Relaxed surfaces of Cs4TlBi3 (P21/c)

Miller indices refer to the conventional cell with roughly a = 10.8 Å, b = 15.4 Å, c = 9.7 Å, beta = 115.2°. A slab's termination, or an adsorbate's site, needn't be the most stable one. Unless it was free, the lattice is the bulk crystal's, which may come from another functional.

A (011) slab (24 Bi, 32 Cs and 8 Tl atoms), relaxed in r2SCAN+rVV10 with the first 30 atoms held:
64
Lattice="11.0119 0 0 4.0797 17.4321 0 0 0 31.6296" pbc="T T F"
Bi 6.039 3.23 12.569
Bi 9.865 11.8 12.817
Cs 0.408 0.28 12.96
Cs 5.957 12.869 12.954
Bi 6.02 8.898 13.259
Cs 9.948 3.869 13.437
Cs 10.075 15.483 13.375
Bi 2.026 6.426 14
Cs 13.459 10.698 13.962
Bi 3.98 1.767 14.192
Cs 9.695 8.315 14.744
Bi 13.878 14.603 14.916
Cs 7.655 0.752 15.423
Cs 5.83 5.505 15.518
Tl 2.494 3.946 15.819
Tl 11.371 12.976 15.81
Cs 8.035 11.417 16.112
Cs 6.209 16.17 16.207
Bi 10.998 2.319 16.714
Cs 4.17 8.607 16.885
Bi 9.884 15.155 17.438
Bi 11.839 10.497 17.629
Cs 11.417 6.224 17.668
Cs 3.917 13.053 18.193
Cs 3.79 1.44 18.255
Bi 7.844 8.024 18.37
Cs 7.908 4.053 18.675
Cs 13.457 16.643 18.67
Bi 4 5.122 18.813
Bi 7.825 13.692 19.061
Cs 12.681 15.952 8.445
Cs 5.979 3.218 8.517
Tl 0.995 0.599 8.814
Bi 4.05 6.674 9.074
Cs 8.336 13.07 9.227
Cs 4.495 10.562 9.609
Bi 9.718 2.353 9.696
Bi 5.043 15.186 10.048
Cs 11.682 8.543 10.494
Cs 7.63 6.179 10.557
Cs 4.096 0.217 10.699
Bi 11.887 12.566 10.698
Cs 2.31 3.884 11.061
Bi 8.043 9.839 11.217
Bi 7.783 0.86 11.44
Tl 4.095 7.053 11.932
Tl 13.587 14.738 11.916
Tl 11.289 2.185 19.714
Tl 9.769 9.869 19.698
Bi 6.081 16.062 20.19
Bi 5.822 7.083 20.412
Cs 11.555 13.039 20.569
Bi 1.977 4.357 20.931
Cs 9.768 16.706 20.931
Cs 2.182 8.379 21.135
Cs 6.234 10.744 21.073
Bi 8.821 1.736 21.582
Bi 4.146 14.569 21.934
Cs 9.369 6.361 22.021
Cs 5.528 3.853 22.402
Bi 9.814 10.248 22.556
Tl 12.869 16.323 22.815
Cs 7.885 13.704 23.113
Cs 1.183 0.97 23.185

A (011) slab (36 Bi, 48 Cs and 12 Tl atoms), relaxed in r2SCAN+rVV10 with the first 26 atoms held:
96
Lattice="11.0119 0 0 4.0797 17.4321 0 0 0 39.2501" pbc="T T F"
Bi 10.998 2.319 16.714
Cs 4.17 8.607 16.885
Bi 9.884 15.155 17.438
Bi 11.839 10.497 17.629
Cs 11.417 6.224 17.668
Cs 3.917 13.053 18.193
Cs 3.79 1.44 18.255
Bi 7.844 8.024 18.37
Cs 7.908 4.053 18.675
Cs 13.457 16.643 18.67
Bi 4 5.122 18.813
Bi 7.825 13.692 19.061
Tl 9.331 10.504 19.486
Tl 0.454 1.933 19.765
Bi 6.039 16.177 20.19
Bi 5.785 7.315 20.437
Cs 12.889 8.383 20.575
Cs 11.419 13.226 20.58
Bi 1.94 4.413 20.88
Cs 5.995 10.997 20.995
Cs 9.948 16.816 21.057
Bi 8.958 1.94 21.621
Cs 9.38 6.212 21.582
Bi 3.98 14.714 21.813
Cs 5.615 3.829 22.365
Bi 9.799 10.117 22.536
Cs 12.778 15.783 8.262
Cs 5.963 3.107 8.481
Tl 1.058 0.574 8.827
Bi 4.07 6.663 9.114
Cs 8.344 13.032 9.172
Cs 4.479 10.569 9.562
Bi 9.721 2.246 9.698
Bi 5.044 15.173 10.029
Cs 11.634 8.504 10.361
Cs 7.576 6.11 10.606
Bi 11.916 12.529 10.633
Cs 8.183 17.419 10.716
Cs 2.375 3.842 11.131
Bi 8.015 9.782 11.217
Bi 7.831 0.536 11.271
Tl 4.065 7.18 11.947
Tl 13.524 14.845 11.857
Bi 6.12 2.87 12.453
Bi 9.812 11.813 12.688
Cs 5.887 12.81 12.848
Cs 0.343 0.316 13.047
Bi 6.032 8.943 13.35
Cs 9.903 3.917 13.372
Cs 10.143 15.401 13.42
Cs 13.36 10.643 13.849
Bi 1.963 6.539 13.969
Bi 4.001 1.638 14.207
Cs 9.723 8.407 14.687
Bi 13.929 14.581 14.909
Cs 5.73 5.42 15.277
Cs 7.688 0.691 15.392
Tl 2.495 3.911 15.773
Tl 11.441 12.988 15.902
Cs 8.042 11.469 16.088
Cs 6.235 16.15 16.203
Cs 7.629 13.719 23.047
Cs 1.743 0.968 23.162
Tl 13.435 16.88 23.348
Tl 7.289 8.525 23.477
Cs 13.108 11.745 23.858
Cs 4.054 7.016 23.974
Bi 10.947 15.287 24.341
Cs 11.073 4.03 24.563
Bi 5.784 10.799 25.043
Bi 7.822 5.897 25.281
Cs 7.436 1.794 25.401
Cs 3.722 14.468 25.83
Bi 3.753 3.494 25.9
Cs 10.893 8.519 25.878
Cs 9.442 12.121 26.203
Cs 7.977 17.058 26.403
Bi 10.985 0.624 26.562
Bi 3.665 9.567 26.797
Tl 5.72 5.257 27.303
Tl 11.352 15.024 27.393
Bi 1.77 2.655 28.033
Bi 12.965 11.901 27.979
Cs 7.409 8.595 28.119
Cs 5.682 12.449 28.534
Cs 2.209 6.327 28.644
Bi 12.961 17.34 28.617
Cs 9.163 3.932 28.89
Bi 8.821 14.696 29.221
Bi 11.075 10.191 29.552
Cs 5.306 1.868 29.688
Bi 5.715 5.774 30.136
Cs 5.52 16.837 30.078
Tl 8.726 11.862 30.424
Cs 3.821 9.33 30.769
Cs 12.098 14.086 30.988

A (100) slab (24 Bi, 32 Cs and 8 Tl atoms), relaxed in r2SCAN+rVV10 with the first 36 atoms held:
64
Lattice="9.7384 0 0 0 15.0229 0 0 0 35.4172" pbc="T T F"
Cs 4.78 8.499 12.492
Cs 9.649 14.035 12.492
Cs 5.727 0.988 12.926
Cs 0.857 6.524 12.926
Bi 2.085 2.675 13.031
Bi 6.954 4.837 13.031
Tl 9.324 3.623 14.639
Tl 4.454 3.889 14.639
Cs 1.521 9.859 14.853
Cs 6.39 12.675 14.853
Cs 7.309 8.18 15.556
Cs 2.44 14.354 15.556
Bi 8.431 0.919 15.865
Bi 3.562 6.592 15.865
Bi 5.625 1.357 16.838
Bi 0.756 6.155 16.838
Cs 2.103 2.698 17.228
Cs 6.972 4.813 17.228
Cs 3.79 10.21 18.189
Cs 8.66 12.325 18.189
Bi 0.268 8.868 18.579
Bi 5.137 13.666 18.579
Bi 7.2 8.431 19.552
Bi 2.331 14.103 19.552
Cs 8.323 0.669 19.862
Cs 3.453 6.842 19.862
Cs 4.372 2.348 20.564
Cs 9.241 5.164 20.564
Tl 6.308 11.134 20.778
Tl 1.439 11.4 20.778
Bi 3.808 10.186 22.386
Bi 8.677 12.348 22.386
Cs 0.166 8.499 22.491
Cs 5.036 14.035 22.491
Cs 1.113 0.988 22.925
Cs 5.983 6.524 22.925
Cs 8.24 10.562 7.706
Cs 3.371 11.972 7.706
Bi 5.016 8.9 8.766
Bi 0.147 13.634 8.766
Bi 2.128 8.533 9.481
Bi 6.997 14.001 9.481
Cs 3.352 0.242 10.042
Cs 8.221 7.27 10.042
Cs 8.911 2.364 10.377
Cs 4.042 5.147 10.377
Tl 1.155 11.148 10.726
Tl 6.024 11.387 10.726
Bi 8.422 10.296 12.408
Bi 3.552 12.238 12.408
Bi 7.21 2.785 23.009
Bi 2.341 4.727 23.009
Tl 4.738 3.636 24.691
Tl 9.607 3.875 24.691
Cs 6.72 9.876 25.04
Cs 1.851 12.658 25.04
Cs 2.541 7.753 25.375
Cs 7.41 14.781 25.375
Bi 3.765 1.022 25.937
Bi 8.634 6.49 25.937
Bi 0.877 1.389 26.651
Bi 5.746 6.123 26.651
Cs 7.391 3.05 27.712
Cs 2.522 4.461 27.712

A (110) slab (24 Bi, 32 Cs and 8 Tl atoms), relaxed in r2SCAN+rVV10 with the first 31 atoms held:
64
Lattice="9.7384 0 0 -4.6132 18.0462 0 0 0 32.784" pbc="T T F"
Bi 2.075 1.074 12.65
Cs -2.767 14.821 12.719
Bi 3.552 5.905 12.838
Bi -1.307 10.824 13.742
Cs 3.453 17.969 13.787
Cs 2.103 13.06 13.891
Bi 8.421 4.105 14.036
Bi 5.625 11.727 14.309
Cs 2.44 9.331 14.364
Cs 6.39 7.544 14.71
Cs 4.78 2.759 15.058
Cs -0.497 16.961 15.302
Cs 1.521 5.2 16.27
Cs 0.857 1.355 16.514
Cs 4.372 14.617 16.862
Cs -1.416 12.83 17.208
Bi 5.137 10.433 17.263
Bi 6.954 0.009 17.536
Cs -1.079 9.1 17.681
Cs 7.309 4.191 17.785
Bi 2.331 11.337 17.83
Bi -2.528 16.255 18.734
Bi 3.562 3.04 18.922
Cs 3.79 7.34 18.853
Tl 4.454 0.111 19.4
Tl 4.71 17.936 19.548
Cs 1.113 14.793 19.581
Bi 0.268 6.439 19.921
Bi 0.756 3.215 19.975
Tl 1.439 9.765 20.348
Cs 5.036 12.908 20.314
Cs -0.878 9.099 8.207
Cs 1.31 13.76 8.287
Cs 3.358 7.279 9.113
Bi 0.162 4.905 9.156
Bi -2.755 12.551 9.199
Cs 3.555 3.353 9.372
Cs -2.465 16.644 9.369
Bi 7.075 5.751 9.519
Cs 8.28 1.683 10.225
Bi 2.063 10.645 10.514
Bi 3.587 15.555 10.767
Tl 4.424 12.644 10.951
Cs 5.811 9.322 11.25
Tl -0.488 12.236 11.16
Bi 4.867 0.74 11.589
Bi 0.748 15.652 11.741
Tl 6.099 4.257 12.001
Cs -0.083 7.432 12.013
Tl 1.139 4.008 12.16
Tl 6.304 9.571 20.416
Cs 6.955 2.255 21.038
Bi 7.252 6.664 21.15
Bi -1.044 11.415 21.369
Cs 3.77 5.432 22.138
Bi 3.741 16.48 22.079
Cs 2.133 0.647 22.214
Bi 3.772 9.627 22.317
Cs -2.27 14.879 22.498
Bi 0.895 17.263 22.491
Cs 1.95 13.103 23.288
Cs -0.448 4.45 23.379
Cs 0.432 8.407 23.368
Cs 6.662 9.592 24.317

A (13-1) slab (36 Bi, 48 Cs and 12 Tl atoms), relaxed in r2SCAN+rVV10 with the first 38 atoms held:
96
Lattice="11.2359 0 0 -2.0902 30.027 0 0 0 29.7206" pbc="T T F"
Cs 7.092 12.254 12.526
Tl 5.506 24.834 12.557
Bi 5.237 19.982 12.744
Cs 2.081 6.838 12.808
Cs 9.313 7.444 12.862
Bi 4.323 15.233 12.859
Tl 5.861 8.824 13.133
Cs -0.14 11.999 13.079
Cs 3.258 2.677 13.274
Bi 10.572 3.905 13.358
Bi 3.349 10.622 13.496
Bi 2.602 28.9 13.637
Bi 5.57 5.788 13.792
Cs 7.138 2.097 13.977
Cs 6.45 27.942 14.112
Bi 8.018 24.251 14.296
Bi 10.986 1.14 14.451
Bi -0.997 19.417 14.592
Bi 3.016 26.134 14.73
Cs -0.906 27.363 14.815
Cs 2.492 18.041 15.01
Tl 7.727 21.215 14.956
Bi 9.265 14.806 15.229
Cs 4.275 22.595 15.226
Bi 8.351 10.057 15.344
Cs 0.271 23.202 15.28
Tl 8.082 5.206 15.531
Cs 6.496 17.785 15.562
Cs 1.877 13.917 15.822
Cs 5.757 13.019 15.973
Cs 1.037 9.517 16.451
Cs 4.917 8.619 16.602
Cs 0.298 4.751 16.862
Tl 9.948 17.33 16.893
Bi 9.679 12.478 17.08
Cs 4.433 29.361 17.144
Bi 8.765 7.729 17.195
Cs 0.429 29.968 17.198
Cs 2.149 19.917 7.952
Cs 9.106 14.626 8.163
Cs 4.44 14.621 8.269
Cs 9.685 9.871 8.525
Cs 6.579 19.37 8.644
Cs 8.752 0.897 8.737
Tl 1.396 16.461 8.733
Bi 5.955 11.495 9.142
Cs 3.779 5.155 9.244
Bi -1.04 18.274 9.192
Cs 2.672 9.641 9.422
Bi 0.098 6.526 9.497
Bi 0.994 13.315 9.552
Bi 5.253 1.809 10.044
Cs 8.149 24.562 9.953
Bi 6.431 8.764 10.17
Bi 6.078 27.376 10.348
Bi 0.261 3.731 10.434
Cs 7.735 4.958 10.391
Bi 4.843 22.251 10.773
Cs 2.514 25.775 10.835
Cs 1.682 0.102 10.897
Bi 4.061 17.558 10.946
Tl 4.111 29.374 11.112
Tl 3.516 12.707 11.27
Cs 8.705 21.119 11.54
Cs 1.452 20.345 11.782
Cs 7.852 16.881 12.116
Cs 0.502 16.12 12.304
Tl 9.953 1.119 17.229
Cs 4.46 4.39 17.356
Bi 1.783 26.246 17.697
Bi 7.023 21.191 17.88
Cs 5.516 25.171 17.992
Bi 8.114 28.292 18.02
Bi 7.984 3.142 18.146
Cs 9.456 24.449 18.429
Bi 1.276 16.725 18.564
Bi 2.075 23.448 18.578
Cs -0.44 20.348 18.764
Bi 3.477 11.885 18.959
Bi 7.509 18.491 18.982
Bi 2.534 7.172 19.306
Cs 7.218 10.779 19.285
Tl 0.92 13.639 19.424
Bi 1.863 2.58 19.618
Cs 3.773 20.189 19.582
Cs 9.042 15.342 19.8
Tl -0.686 27.585 19.953
Cs 4.429 15.553 20.051
Cs 6.393 6.382 20.231
Cs 0.181 10.127 20.207
Cs 10.506 5.422 20.52
Tl 4.111 9.434 20.747
Bi 2.661 0.068 21.064
Cs 10.089 0.589 21.092
Cs 5.626 2.121 21.311
Bi 2.925 4.902 21.257

A (13-1) slab (60 Bi, 80 Cs and 20 Tl atoms), relaxed in r2SCAN+rVV10 with the first 38 atoms held:
160
Lattice="11.2359 0 0 -2.0902 30.027 0 0 0 38.3922" pbc="T T F"
Cs 0.298 4.751 16.862
Tl 9.948 17.33 16.893
Bi 9.679 12.478 17.08
Cs 4.433 29.361 17.144
Bi 8.765 7.729 17.195
Cs 0.429 29.968 17.198
Cs 4.302 4.495 17.414
Tl 10.303 1.32 17.469
Cs 5.61 25.2 17.61
Bi 1.688 26.429 17.694
Bi 7.791 3.118 17.832
Bi 7.044 21.396 17.973
Bi 7.922 28.312 18.128
Cs 9.489 24.62 18.312
Cs -0.344 20.439 18.448
Bi 1.224 16.747 18.632
Bi 2.102 23.663 18.787
Bi 3.445 11.914 18.928
Bi 7.458 18.631 19.066
Cs 3.536 19.859 19.15
Cs 6.934 10.537 19.346
Tl 0.933 13.712 19.291
Bi 2.471 7.303 19.565
Cs 8.717 15.091 19.562
Cs 4.713 15.698 19.616
Bi 1.557 2.554 19.68
Cs -0.298 10.281 19.898
Tl -0.802 27.729 19.867
Cs 6.319 6.413 20.158
Cs 10.199 5.515 20.309
Cs 5.479 2.013 20.787
Cs 9.359 1.115 20.938
Tl 3.154 9.827 21.229
Cs 2.65 27.274 21.197
Bi 2.885 4.975 21.416
Bi 1.971 0.226 21.531
Cs 8.875 21.858 21.48
Cs 4.871 22.464 21.534
Cs 2.023 19.893 7.947
Cs 4.153 14.567 8.044
Cs 2.604 4.083 8.167
Cs 8.916 14.631 8.162
Cs 9.491 9.92 8.488
Cs 8.418 0.823 8.559
Tl 1.178 16.44 8.633
Cs 6.43 19.446 8.628
Bi 5.789 11.614 9.146
Cs 2.532 9.663 9.207
Bi -1.208 18.288 9.169
Bi -0.216 6.437 9.275
Bi 0.817 13.269 9.564
Bi 4.998 1.804 9.861
Cs 7.886 24.565 9.885
Cs 7.137 5.253 9.952
Bi 6.261 8.893 10.179
Bi 5.891 27.469 10.427
Bi 10.712 3.703 10.453
Bi 3.879 17.432 10.742
Bi 4.618 22.355 10.78
Cs 2.354 25.741 10.813
Cs 1.442 0.232 11.031
Tl 3.834 29.419 11.126
Tl 3.421 12.662 11.209
Cs 8.558 21.12 11.541
Cs 1.294 20.255 11.732
Cs 2.593 6.776 12.037
Cs 7.719 16.843 12.007
Cs 0.388 16.102 12.277
Cs 7.09 12.378 12.494
Bi 5.087 19.836 12.461
Tl 5.411 25.037 12.628
Cs 9.312 7.316 12.749
Bi 4.213 15.194 12.779
Cs -0.198 11.843 13.051
Tl 5.904 8.919 13.173
Cs 7.668 2.301 13.314
Cs 3.617 2.633 13.416
Bi -0.128 4.035 13.425
Bi 3.354 10.631 13.514
Bi 2.444 28.919 13.695
Bi 5.684 5.868 13.843
Bi 8.069 24.292 14.024
Cs 6.546 28.193 14.148
Bi 0.033 1.255 14.511
Bi -0.978 19.428 14.659
Bi 3.085 26.138 14.665
Cs -0.91 27.33 14.758
Cs 2.503 17.945 15.017
Tl 7.723 21.263 14.956
Cs 4.288 22.518 15.031
Cs 0.277 23.277 15.165
Bi 8.313 10.027 15.326
Bi 9.223 14.812 15.276
Cs 6.521 17.853 15.502
Tl 7.999 5.242 15.646
Cs 1.839 13.871 15.8
Cs 5.731 12.992 15.957
Cs 0.984 9.431 16.363
Cs 4.865 8.641 16.615
Tl 0.96 23.612 21.473
Cs 6.76 27.011 21.804
Cs -1.114 17.748 21.911
Bi 6.207 18.925 21.955
Bi -0.969 25.694 22.245
Bi 0.27 13.926 22.32
Bi 1.318 20.867 22.463
Cs 2.786 17.271 22.941
Bi 5.61 9.133 23.034
Cs 3.992 12.91 22.991
Bi 6.593 16.16 23.077
Bi 7.8 4.262 23.217
Bi 0.524 11.135 23.436
Cs 7.937 12.132 23.398
Tl 5.405 6.099 23.65
Cs 9.193 7.987 23.686
Cs 0.146 3.161 23.773
Bi 4.942 29.802 23.795
Cs 1.993 7.617 23.923
Cs 4.07 2.615 24.148
Bi 4.317 25.193 24.373
Tl 4.033 20.421 24.549
Cs 8.834 28.908 24.528
Cs 1.53 28.162 24.785
Cs 0.808 23.754 25.26
Cs 9.389 14.823 25.421
Cs 8.059 24.574 25.357
Tl 7.656 2.216 25.508
Cs 7.468 19.592 25.494
Tl 5.599 16.063 25.914
Bi 5.355 27.677 25.905
Cs 0.45 19.613 26.081
Bi -0.509 11.094 26.438
Bi 4.557 22.932 26.402
Bi 4.655 6.019 26.555
Cs 1.888 14.282 26.625
Bi 5.804 13.204 26.689
Cs 3.158 9.997 26.782
Cs 7.109 9.303 26.972
Bi 3.822 18.154 26.993
Bi -0.362 8.213 27.085
Bi 10.222 1.635 27.211
Cs 8.392 5.227 27.444
Bi 5.157 3.269 27.559
Bi -0.799 26.875 27.681
Bi 9.223 17.405 27.94
Bi 9.6 22.161 28.013
Cs 1.399 5.042 28.223
Cs 2.967 26.01 28.247
Tl 7.822 28.531 28.176
Tl 8.365 12.475 28.379
Cs 2.141 0.524 28.761
Cs 6.968 0.461 28.813
Cs 6.283 20.483 29.055
Cs 7.191 25.019 29.129
Cs 2.125 21.396 29.199
Bi 10.039 14.828 29.271
Tl -0.121 24.435 29.474
Cs 6.285 15.665 29.723
Bi -1.369 19.733 29.821
Cs 1.439 17.158 30.148

A (031) slab (36 Bi, 48 Cs and 12 Tl atoms), relaxed in r2SCAN+rVV10 with the first 38 atoms held:
96
Lattice="11.0119 0 0 1.2273 30.4862 0 0 0 29.4483" pbc="T T F"
Tl 10.558 22.726 12.388
Cs 7.437 29.273 12.381
Cs 3.015 4.615 12.547
Cs 5.144 25.58 12.543
Cs 0.723 0.922 12.71
Tl 8.613 7.469 12.702
Cs 5.055 9.85 12.819
Bi 11.112 27.778 12.94
Cs 8.564 12.234 13.032
Bi 1.147 10.706 13.473
Cs 1.317 14.689 13.546
Bi 9.052 25.7 13.614
Cs 7.222 22.398 13.942
Bi 6.105 6.547 14.314
Cs 5.182 17.509 14.281
Bi 4.992 13.441 14.54
Bi 4.066 1.634 14.611
Tl 6.573 3.49 14.649
Cs 1.635 24.536 14.698
Tl 8.518 19.01 14.799
Bi 11.026 20.866 14.837
Cs 3.672 28.45 14.751
Bi 10.1 9.059 14.908
Bi 8.986 15.953 15.134
Cs 9.909 4.992 15.168
Cs 7.869 0.102 15.506
Bi 7.267 27.287 15.834
Cs 2.763 7.811 15.903
Bi 2.933 11.794 15.976
Cs 6.527 10.266 16.416
Bi 5.207 25.209 16.508
Cs 10.036 12.651 16.629
Tl 6.478 15.031 16.746
Cs 3.357 21.578 16.739
Cs 1.064 17.886 16.901
Cs 11.175 27.406 16.905
Cs 8.882 23.714 17.067
Tl 5.761 30.261 17.06
Cs 8.64 12.049 7.481
Cs 4.859 8.433 8.123
Cs 8.498 17.755 8.207
Tl 1.034 16.331 8.523
Cs 1.456 20.276 8.521
Bi 3.17 5.212 8.818
Cs 5.462 22.439 9.022
Bi 0.713 3.615 9.081
Bi 4.992 18.57 9.234
Cs 11.486 30.444 9.338
Cs 4.271 1.604 9.846
Cs 9.599 25.232 9.811
Bi 10.254 14.321 9.994
Bi 8.98 21.264 10.119
Cs 6.862 5.455 10.218
Bi 8.038 9.538 10.235
Cs 0.471 7.609 10.359
Tl 10.87 11.214 10.373
Cs 3.075 13.066 10.471
Bi 3.954 28.705 10.485
Bi 2.068 23.69 10.713
Bi 3.038 16.915 10.787
Tl 2.022 26.647 10.971
Cs 6.788 15.531 11.448
Bi 6.85 19.605 11.495
Bi 10.273 4.28 11.656
Cs 10.441 18.014 11.989
Bi 8.07 2.3 12.09
Cs 3.06 20.426 12.337
Cs 1.02 2.074 17.112
Bi 7.021 20.2 17.358
Cs 4.65 4.487 17.46
Bi 4.819 18.221 17.793
Bi 8.241 2.895 17.953
Cs 8.304 6.969 18
Tl 3.285 26.339 18.477
Bi 1.042 5.586 18.662
Bi 3.239 29.297 18.736
Cs 1.005 9.434 18.978
Bi 1.353 24.281 18.964
Tl 4.222 11.286 19.076
Cs 3.609 14.891 19.09
Bi 7.054 12.962 19.213
Cs 8.229 17.045 19.23
Bi 6.111 1.237 19.329
Bi 4.838 8.179 19.454
Cs 10.821 20.896 19.602
Cs 6.719 27.754 19.637
Cs 4.833 22.543 20.11
Bi 10.099 3.931 20.215
Cs 9.63 0.061 20.426
Bi 3.367 18.886 20.368
Bi 0.91 17.289 20.63
Cs 2.623 2.224 20.927
Tl 3.045 6.169 20.926
Cs 6.593 4.745 21.242
Cs 10.233 14.067 21.326
Cs 6.452 10.452 21.967

A (14-1) slab (36 Bi, 48 Cs and 12 Tl atoms), relaxed in r2SCAN+rVV10 with the first 32 atoms held:
96
Lattice="11.2359 0 0 4.7038 37.7803 0 0 0 26.0161" pbc="T T F"
Tl 3.64 11.957 11.636
Bi 3.909 16.798 12.007
Bi 5.797 26.183 12.334
Bi 4.823 21.529 12.438
Cs 3.258 1.752 12.549
Bi 9.395 35.712 12.474
Cs 2.081 5.939 12.564
Cs 9.286 24.767 12.591
Bi 14.812 31.018 12.595
Cs 9.313 6.536 12.688
Bi 10.572 2.963 12.774
Cs 13.244 34.707 12.835
Cs 7.092 11.352 12.905
Cs 8.671 20.578 12.924
Tl 14.521 27.927 12.901
Cs 7.831 16.134 13.045
Cs 12.551 19.668 12.972
Tl 5.861 7.875 13.115
Cs 11.71 15.225 13.092
Cs 13.29 24.45 13.111
Cs 7.138 1.096 13.181
Bi 9.81 32.839 13.242
Cs 11.069 29.267 13.328
Bi 5.57 4.784 13.421
Cs 11.096 11.035 13.425
Bi 10.986 0.09 13.542
Cs 7.065 29.863 13.452
Cs 5.888 34.05 13.467
Bi 4.323 14.273 13.578
Bi 3.349 9.62 13.682
Bi 5.237 19.004 14.009
Tl 5.506 23.845 14.38
Cs 8.698 0.424 7.837
Cs 14.946 31.846 8.419
Cs 9.695 9.389 8.627
Tl 9.494 20.181 8.639
Cs 3.648 4.567 8.709
Bi 11.044 24.807 8.659
Cs 9.096 14.043 8.758
Cs 4.527 14.24 8.949
Bi 12.75 34.486 9.039
Cs 13.423 19.396 9.145
Bi 11.578 29.557 9.082
Bi 5.212 1.235 9.185
Bi 11.301 6.006 9.228
Cs 8.348 27.601 9.295
Bi 6.005 10.987 9.428
Cs 7.448 23.285 9.411
Cs 3.905 28.133 9.395
Cs 9.235 32.877 9.392
Cs 2.688 9.108 9.508
Tl 12.637 15.86 9.522
Cs 3.326 23.87 9.646
Bi 11.365 3.105 9.825
Cs 7.668 4.353 9.939
Cs 6.334 37.246 9.909
Bi 12.291 12.731 10.032
Cs 6.382 18.778 10.043
Tl 10.818 36.439 9.996
Bi 6.439 8.164 10.186
Bi 10.091 17.575 10.174
Bi 11.126 22.261 10.311
Bi 11.838 26.987 10.689
Tl 12.294 31.838 11.052
Tl 8.088 3.965 14.965
Bi 8.544 8.816 15.327
Bi 9.256 13.541 15.705
Bi 10.29 18.227 15.842
Bi 13.943 27.638 15.83
Cs 2.764 17.024 15.973
Bi 8.09 23.072 15.984
Tl 14.268 37.144 16.02
Cs 12.714 31.449 16.078
Cs 7.516 36.336 16.107
Bi 9.017 32.697 16.192
Cs 5.82 11.932 16.37
Tl 7.744 19.943 16.494
Cs 6.458 26.694 16.508
Cs 11.147 2.926 16.625
Cs 5.24 7.669 16.621
Cs 1.698 12.518 16.605
Bi 3.14 24.816 16.588
Cs 12.033 8.202 16.721
Bi 9.08 29.797 16.788
Bi 15.17 34.568 16.831
Bi 8.804 6.245 16.934
Cs 6.958 16.406 16.871
Bi 7.632 1.316 16.977
Cs 4.619 21.562 17.067
Cs 11.286 21.76 17.258
Cs 5.498 31.236 17.307
Bi 9.338 10.995 17.357
Tl 10.887 15.621 17.377
Cs 10.687 26.413 17.389
Cs 5.436 3.956 17.597
Cs 11.684 35.378 18.179

A (011) slab (24 Bi, 32 Cs and 8 Tl atoms), relaxed in r2SCAN+rVV10 with the first 29 atoms held:
64
Lattice="11.0119 0 0 4.0797 17.4321 0 0 0 31.328" pbc="T T F"
Bi 6.039 3.23 12.569
Bi 9.865 11.8 12.817
Cs 0.408 0.28 12.96
Cs 5.957 12.869 12.954
Bi 6.02 8.898 13.259
Cs 9.948 3.869 13.437
Cs 10.075 15.483 13.375
Bi 2.026 6.426 14
Cs 13.459 10.698 13.962
Bi 3.98 1.767 14.192
Cs 9.695 8.315 14.744
Bi 13.878 14.603 14.916
Cs 7.655 0.752 15.423
Cs 5.83 5.505 15.518
Tl 2.494 3.946 15.819
Tl 11.371 12.976 15.81
Cs 8.035 11.417 16.112
Cs 6.209 16.17 16.207
Bi 10.998 2.319 16.714
Cs 4.17 8.607 16.885
Bi 9.884 15.155 17.438
Bi 11.839 10.497 17.629
Cs 11.417 6.224 17.668
Cs 3.917 13.053 18.193
Cs 3.79 1.44 18.255
Bi 7.844 8.024 18.37
Cs 7.908 4.053 18.675
Cs 13.457 16.643 18.67
Bi 4 5.122 18.813
Tl 6.78 8.695 8.291
Cs 12.741 15.994 8.44
Cs 6.258 3.31 8.465
Tl 1.106 0.57 8.804
Bi 4.419 6.975 9.03
Cs 8.31 12.896 8.967
Cs 4.171 11.116 9.59
Bi 9.87 2.364 9.725
Bi 5.106 15.174 10.035
Cs 11.61 8.695 10.467
Cs 4.189 0.162 10.672
Bi 11.785 12.699 10.716
Cs 7.81 6.005 10.932
Cs 2.447 3.985 10.955
Bi 7.806 9.807 11.06
Bi 7.856 0.904 11.429
Tl 13.547 14.877 11.912
Tl 4.081 7.159 11.963
Bi 7.853 13.755 19.15
Tl 11.078 2.506 19.711
Tl 9.753 9.872 19.709
Bi 6.156 15.995 20.283
Bi 5.805 7.078 20.404
Cs 11.651 12.975 20.552
Bi 1.971 4.364 20.961
Cs 2.18 8.387 21.117
Cs 6.222 10.713 21.068
Cs 10.132 16.551 21.099
Bi 8.757 1.961 21.5
Bi 4.184 14.315 21.791
Cs 9.355 6.302 22.036
Cs 5.499 3.804 22.356
Bi 9.842 10.248 22.56
Cs 0.666 0.49 23.231
Cs 7.728 13.614 23.172
